Relaxed point defects in Cu2HgGeTeS3 (Cm)

Each is one defect in a periodic cell, named by the atoms that it adds and removes. Nearby atoms may have rearranged, and its site needn't be the most stable one. Unless it was free, the lattice is the bulk crystal's, which may come from another functional.

Sc in place of one Cu atom (Cu11Ge6Hg6S18ScTe6, charge +2), loosely relaxed in r2SCAN:
48
Lattice="3.8908 -8.0132 -5.4373 4.1637 -8.0132 5.4288 -8.0545 -8.0132 0.0085" pbc="T T T"
S 1.885 -9.814 -4.318
S -1.983 -13.732 -4.222
Hg 1.962 -12.051 -2.899
Ge -2.189 -11.877 -2.859
Ge 1.722 -8.067 -2.874
Hg -2.033 -16.109 -2.837
S 0.074 -16.068 -1.427
S -3.926 -12.015 -1.416
S 4.099 -12.024 -1.442
S 0.036 -8.052 -1.389
Te -0.245 -20.089 -1.276
Te 3.752 -16.009 -1.264
Te -0.221 -12.002 -1.253
Te -4.326 -8.021 -1.268
Te 3.757 -7.983 -1.317
Te -0.279 -4.027 -1.265
Cu 4.063 -10.213 -0.06
Cu 4.076 -18.232 -0.012
Cu 0.088 -17.839 0.01
Cu 0.012 -14.249 -0.036
Cu -3.998 -13.798 -0.003
Cu 3.966 -13.775 -0.016
Cu -3.981 -10.235 0.016
Cu 0.029 -6.244 -0.002
Cu -3.941 -5.79 -0.039
Cu 0.013 -1.761 0.013
Cu -0.011 -9.811 0.05
Sc 0.059 -22.547 0.163
S -1.98 -17.812 1.023
S 2.07 -18.162 1.114
S -2.002 -14.196 1.076
S 1.977 -13.805 1.112
S -6.003 -10.252 1.123
S 2.051 -10.225 1.056
S -2.025 -9.831 1.148
S -1.985 -6.229 1.103
S 2.034 -5.804 1.073
S 5.898 -14.196 1.221
Ge -2.038 -16.02 2.414
Hg 1.874 -8.034 2.365
Ge 1.93 -11.995 2.493
Ge -2.105 -8.013 2.519
Ge 1.9 -4.049 2.507
Hg 2.081 -15.947 2.577
Hg -1.868 -12.017 2.553
Hg -1.911 -19.762 2.693
S 4.184 -8.191 3.796
S 0.235 -12.009 4.004

Sc in place of one Cu atom (Cu11Ge6Hg6S18ScTe6), loosely relaxed in r2SCAN:
48
Lattice="3.8908 -8.0132 -5.4373 4.1637 -8.0132 5.4288 -8.0545 -8.0132 0.0085" pbc="T T T"
S -1.999 -13.192 -4.47
S 1.843 -9.804 -4.273
Hg -2.113 -15.998 -3.491
Ge -2.213 -11.663 -2.892
Hg 1.984 -12.027 -2.836
Ge 1.738 -8.06 -2.783
S -0.094 -16.082 -1.567
S 4.121 -12.08 -1.438
S -3.919 -11.996 -1.42
S -0.031 -8.072 -1.399
Te 3.747 -15.996 -1.293
Te -0.261 -12.001 -1.262
Te 3.826 -7.997 -1.335
Te -0.292 -4.064 -1.259
Te -0.252 -20.178 -1.22
Te -4.345 -7.978 -1.174
Cu 0.008 -17.805 -0.077
Cu -0.048 -14.322 -0.114
Cu 4.138 -10.218 -0.107
Cu 4.032 -18.171 0.016
Cu -3.967 -13.822 -0.015
Cu 4 -13.809 0.016
Cu 0.038 -6.291 0.009
Cu -3.877 -5.69 -0.014
Cu -0.047 -1.807 0.048
Cu -4.012 -10.249 0.064
Cu -0.016 -9.822 0.056
Sc 0.202 -22.623 0.39
S 1.937 -13.769 1.032
S 2.085 -10.266 1.019
S 2.003 -17.926 1.104
S -1.986 -17.805 1.069
S -1.996 -14.202 1.114
S -6.058 -10.564 1.08
S -1.981 -6.225 1.132
S 2.055 -5.976 1.069
S -2.037 -9.83 1.163
S 5.906 -14.224 1.263
Hg 1.908 -8.134 2.372
Ge -2.07 -16.018 2.482
Ge 1.932 -12 2.462
Ge -2.177 -8.017 2.55
Ge 1.944 -4.214 2.506
Hg 1.97 -15.82 2.585
Hg -1.921 -12.009 2.603
Hg -1.922 -19.798 2.707
S 4.17 -8.188 3.875
S 0.245 -11.943 3.974

Sc in place of one Cu atom (Cu11Ge6Hg6S18ScTe6, charge +1, atomic moments summing to 0.7 μB), loosely relaxed in r2SCAN:
48
Lattice="3.8908 -8.0132 -5.4373 4.1637 -8.0132 5.4288 -8.0545 -8.0132 0.0085" pbc="T T T"
S -1.95 -13.472 -4.274
S 1.869 -9.831 -4.285
Hg -2.122 -16.034 -3.224
Hg 1.985 -12.065 -2.863
Ge -2.173 -11.736 -2.867
Ge 1.739 -8.073 -2.832
S -0.045 -16.073 -1.525
S 4.127 -12.061 -1.435
S -3.912 -12.008 -1.428
S 0.014 -8.068 -1.395
Te 3.767 -16.017 -1.261
Te 3.82 -7.994 -1.328
Te -0.216 -20.189 -1.187
Te -0.223 -12.002 -1.234
Te -4.314 -8.015 -1.212
Te -0.268 -4.054 -1.244
Cu -0.033 -14.293 -0.068
Cu 4.079 -10.219 -0.065
Cu 4.059 -18.227 0.001
Cu 0.03 -17.826 -0.038
Cu -3.977 -13.811 -0.026
Cu 4.002 -13.795 0.017
Cu 0.04 -6.27 0.002
Cu -3.894 -5.764 -0.017
Cu -3.995 -10.254 0.052
Cu -0.024 -9.815 0.058
Cu -0.018 -1.796 0.05
Sc 0.168 -22.671 0.35
S 2.031 -18.038 1.087
S -1.989 -17.801 1.051
S -2.005 -14.198 1.107
S 1.965 -13.788 1.067
S -6.021 -10.445 1.111
S 2.06 -10.258 1.052
S -1.972 -6.242 1.124
S 2.058 -5.891 1.067
S -2.024 -9.838 1.168
S 5.926 -14.218 1.254
Hg 1.895 -8.07 2.354
Ge -2.052 -16.014 2.464
Ge 1.946 -12.011 2.492
Ge 1.95 -4.149 2.53
Hg 2.041 -15.882 2.559
Hg -1.895 -12.007 2.591
Ge -2.135 -8.023 2.556
Hg -1.916 -19.75 2.721
S 4.184 -8.202 3.848
S 0.249 -11.998 3.996
